Relaxed structures from a DFT study of gaseous AsS; name: arsenic monosulfide

They can include metastable forms and fragments. An ion may have rearranged or come apart. Learned potentials proposed many of the starting structures.

The neutral form of AsS (1 As and 1 S atoms, doublet), relaxed in ωB97X-D3(BJ):
2
pbc="F F F"
As 0.071 -0.535 -0.839
S -0.071 0.535 0.839

The cation of AsS (1 As and 1 S atoms, charge +1, singlet), relaxed in ωB97X-D3(BJ):
2
pbc="F F F"
As 0.065 -0.495 -0.819
S -0.065 0.495 0.819

The anion of AsS (1 As and 1 S atoms, charge -1, triplet), relaxed in ωB97X-D3(BJ):
2
pbc="F F F"
As 0.058 -0.539 -0.9
S -0.058 0.539 0.9
